Relaxed surfaces of TlTe3 (Im-3m)

Miller indices refer to the conventional cell with roughly a = 6.4 Å. A slab's termination, or an adsorbate's site, needn't be the most stable one. Unless it was free, the lattice is the bulk crystal's, which may come from another functional.

A (100) slab (15 Te and 5 Tl atoms), relaxed in r2SCAN+rVV10 with the first 4 atoms held:
20
Lattice="6.3431 0 0 0 6.3431 0 0 0 27.0862" pbc="T T F"
Tl 0 0 13.543
Te 3.172 0 13.543
Te 0 3.172 13.543
Te 3.172 3.172 13.543
Tl 0 0 6.329
Te 3.172 3.172 6.975
Te 3.172 0 7.446
Te 0 3.172 7.446
Te 0 0 10.237
Te 3.172 0 10.297
Te 0 3.172 10.297
Tl 3.172 3.172 10.274
Te 0 0 16.849
Te 3.172 0 16.789
Te 0 3.172 16.789
Tl 3.172 3.172 16.812
Te 3.172 0 19.64
Te 0 3.172 19.64
Te 3.172 3.172 20.111
Tl 0 0 20.757

A (211) slab (18 Te and 6 Tl atoms), relaxed in r2SCAN+rVV10 with the first 8 atoms held:
24
Lattice="5.4933 0 0 0 8.9705 0 0 0 28.6426" pbc="T T F"
Tl 3.662 0 12.379
Te 3.662 4.485 12.379
Te 1.831 2.243 13.674
Te 1.831 6.728 13.674
Te 0 0 14.969
Tl 0 4.485 14.969
Te 3.662 2.243 16.263
Te 3.662 6.728 16.263
Tl 0.371 0 7.068
Te 5.181 4.485 7.331
Te 3.754 2.194 8.472
Te 3.754 6.776 8.472
Tl 1.835 4.485 9.543
Te 1.991 0 9.801
Te 0.095 2.313 11.317
Te 0.095 6.657 11.317
Tl 1.741 0 17.546
Te 2.136 4.485 17.471
Te 5.461 2.224 18.924
Te 5.461 6.747 18.924
Te 3.515 0 20.229
Tl 4.019 4.485 20.994
Te 1.716 2.096 21.14
Te 1.716 6.874 21.14

A (310) slab (42 Te and 14 Tl atoms), relaxed in r2SCAN+rVV10 with the first 20 atoms held:
56
Lattice="10.5188 0 0 3.825 12.0958 0 0 0 28.441" pbc="T T F"
Te 6.694 1.21 12.215
Tl 7.65 4.234 12.215
Te 8.606 7.257 12.215
Tl 9.563 10.281 12.215
Te 9.563 0.302 13.218
Te 10.519 3.326 13.218
Te 11.475 6.35 13.218
Te 12.431 9.374 13.218
Tl 2.869 2.419 14.221
Te 3.825 5.443 14.221
Tl 4.781 8.467 14.221
Te 5.738 11.491 14.221
Te 5.738 1.512 15.223
Te 6.694 4.536 15.223
Te 7.65 7.56 15.223
Te 8.606 10.584 15.223
Tl 8.606 0.605 16.226
Te 9.563 3.629 16.226
Tl 10.519 6.653 16.226
Te 11.475 9.677 16.226
Tl 4.966 1.755 7.322
Te 4.952 12.022 7.316
Te 1.702 2.593 7.485
Tl 6.029 8.043 7.819
Te 5.699 4.741 8.513
Te 7.592 10.976 8.483
Tl 2.045 6.003 8.966
Te 10.379 10.022 9.049
Te 8.534 3.929 9.116
Te 7.505 0.862 9.304
Te 9.399 7.048 9.478
Te 3.231 8.942 9.668
Te 11.314 3.113 10.143
Tl 14.181 12.02 10.179
Te 5.603 8.199 11.011
Te 4.656 5.072 11.115
Te 4.026 2.045 11.171
Te 6.687 11.262 11.251
Te 1.807 2.813 17.232
Te 2.901 5.767 17.251
Te 3.936 8.797 17.404
Te 4.913 11.8 17.398
Te 6.63 7.944 18.257
Tl 5.849 4.648 18.357
Te 4.827 1.686 18.571
Te 8.897 3.935 19.032
Te 10.579 9.962 18.988
Te 7.526 0.879 19.342
Te 9.611 6.856 19.359
Tl 7.417 10.991 19.593
Te 0.049 0.092 19.962
Te 2.003 6.08 19.979
Tl 2.167 2.668 20.453
Tl 13.238 9.256 20.903
Te 5.914 7.93 21.01
Te 4.668 5.505 21.264

A (321) slab (42 Te and 14 Tl atoms), relaxed in r2SCAN+rVV10 with the first 20 atoms held:
56
Lattice="10.9866 0 0 -1.8311 13.7027 0 0 0 26.2668" pbc="T T F"
Te 1.831 0.979 11.438
Te 7.324 0.979 11.438
Tl 3.662 7.83 11.438
Tl 9.155 7.83 11.438
Te 1.831 5.383 12.286
Te 7.324 5.383 12.286
Te 3.662 12.235 12.286
Te 9.155 12.235 12.286
Tl 0 2.936 13.133
Tl 5.493 2.936 13.133
Te 1.831 9.788 13.133
Te 7.324 9.788 13.133
Te 3.662 0.489 13.981
Te 9.155 0.489 13.981
Te 0 7.341 13.981
Te 5.493 7.341 13.981
Te 3.662 4.894 14.829
Te 9.155 4.894 14.829
Tl 0 11.745 14.829
Tl 5.493 11.745 14.829
Te 9.353 6.756 7.382
Te 5.068 13.297 7.393
Tl 7.574 3.958 7.463
Tl 2.192 4.358 7.683
Te 10.617 2.431 7.844
Te 9.259 10.691 8.197
Te 3.914 10.909 8.277
Te 7.341 8.362 8.8
Tl 1.23 13.071 8.782
Te 1.737 8.521 8.896
Te 5.739 1.454 9.106
Te 0.065 6.111 9.481
Tl 7.894 13.376 9.471
Te 5.77 6.016 9.795
Te 9.416 3.553 10.094
Te -0.01 10.35 10.37
Te 5.62 10.368 10.547
Te 3.223 3.431 10.627
Te 3.706 9.14 15.515
Te 7.6 2.315 15.62
Te 1.917 2.457 15.673
Te 9.143 9.186 15.95
Te 5.261 0.106 16.453
Te 0.072 0.142 16.612
Te 5.252 4.257 17.135
Tl 7.525 6.527 17.265
Te 7.367 10.816 17.51
Tl 2.783 6.509 17.621
Te 1.94 11.64 17.626
Te 0.385 4.322 17.781
Te 5.294 9.065 17.972
Te -0.005 8.627 18.073
Tl 9.128 2.098 18.479
Tl 3.068 2.478 18.754
Te -0.186 12.948 18.781
Te -0.71 6.362 19.453

A (110) slab (18 Te and 6 Tl atoms), relaxed in r2SCAN+rVV10 with the first 12 atoms held:
24
Lattice="6.3431 0 0 0 8.9705 0 0 0 27.8557" pbc="T T F"
Te 0 2.243 11.685
Te 3.172 2.243 11.685
Te 0 6.728 11.685
Te 3.172 6.728 11.685
Tl 0 0 13.928
Te 3.172 0 13.928
Te 0 4.485 13.928
Tl 3.172 4.485 13.928
Te 0 2.243 16.17
Te 3.172 2.243 16.17
Te 0 6.728 16.17
Te 3.172 6.728 16.17
Te 3.172 6.539 7.387
Te 0 6.917 7.387
Tl 3.172 0.697 8.718
Tl 0 3.788 8.718
Te 3.172 4.736 9.59
Te 0 8.72 9.59
Te 0 0.251 18.266
Te 3.172 4.235 18.266
Tl 0 5.182 19.138
Tl 3.172 8.274 19.138
Te 0 2.054 20.468
Te 3.172 2.431 20.468

A (221) slab (30 Te and 10 Tl atoms), relaxed in r2SCAN+rVV10 with the first 16 atoms held:
40
Lattice="8.9705 0 0 4.4852 13.4557 0 0 0 23.9146" pbc="T T F"
Tl 4.485 4.485 10.372
Te 8.97 4.485 10.372
Te 6.728 11.213 10.372
Te 11.213 11.213 10.372
Te 2.243 0.748 11.429
Te 6.728 0.748 11.429
Te 4.485 7.475 11.429
Tl 8.97 7.475 11.429
Te 2.243 3.738 12.486
Te 6.728 3.738 12.486
Tl 4.485 10.466 12.486
Te 8.97 10.466 12.486
Te 0 0 13.543
Tl 4.485 0 13.543
Te 2.243 6.728 13.543
Te 6.728 6.728 13.543
Tl 4.485 8.767 6.877
Te 2.487 2.152 7.331
Te 6.484 2.152 7.331
Te 8.97 8.465 7.404
Tl 8.97 11.779 7.888
Te 2.07 4.955 8.292
Te 6.9 4.955 8.292
Te 4.485 11.6 8.533
Te 6.742 7.913 9.084
Te 11.199 7.913 9.084
Tl 8.97 1.329 9.171
Te 4.485 1.442 9.199
Te 4.485 3.043 14.715
Tl 8.97 3.156 14.744
Te 6.713 10.028 14.83
Te 11.228 10.028 14.83
Te 8.97 6.341 15.381
Te 6.555 12.986 15.623
Te 11.386 12.986 15.623
Tl 4.485 6.162 16.027
Te 4.485 9.476 16.51
Te 2.487 2.333 16.584
Te 6.484 2.333 16.584
Tl 8.97 9.174 17.038

A (411) slab (21 Te and 7 Tl atoms), relaxed in r2SCAN+rVV10 with the first 10 atoms held:
28
Lattice="8.9705 0 0 -4.4852 9.5146 0 0 0 24.8656" pbc="T T F"
Te 0 2.114 10.938
Tl 4.485 2.114 10.938
Te 2.243 4.229 11.685
Te 6.728 4.229 11.685
Tl 0 6.343 12.433
Te 4.485 6.343 12.433
Te -2.243 8.457 13.18
Te 2.243 8.457 13.18
Tl 0 1.057 13.928
Te 4.485 1.057 13.928
Te 2.726 0.87 7.514
Tl -0.279 2.86 7.793
Te 4.333 3.129 7.909
Tl 4.359 7.52 8.46
Te 2.109 5.091 8.782
Te -2.351 5.21 9.059
Te 0.162 7.281 9.438
Te 1.989 0.1 10.103
Te 2.123 9.203 10.287
Te 2.123 3.483 14.578
Te 6.474 3.071 14.763
Te 0.162 5.405 15.428
Te -2.351 7.477 15.806
Te 2.109 7.595 16.084
Tl 4.359 5.166 16.406
Te 8.818 0.043 16.956
Tl 4.206 0.312 17.073
Te 7.211 2.302 17.352
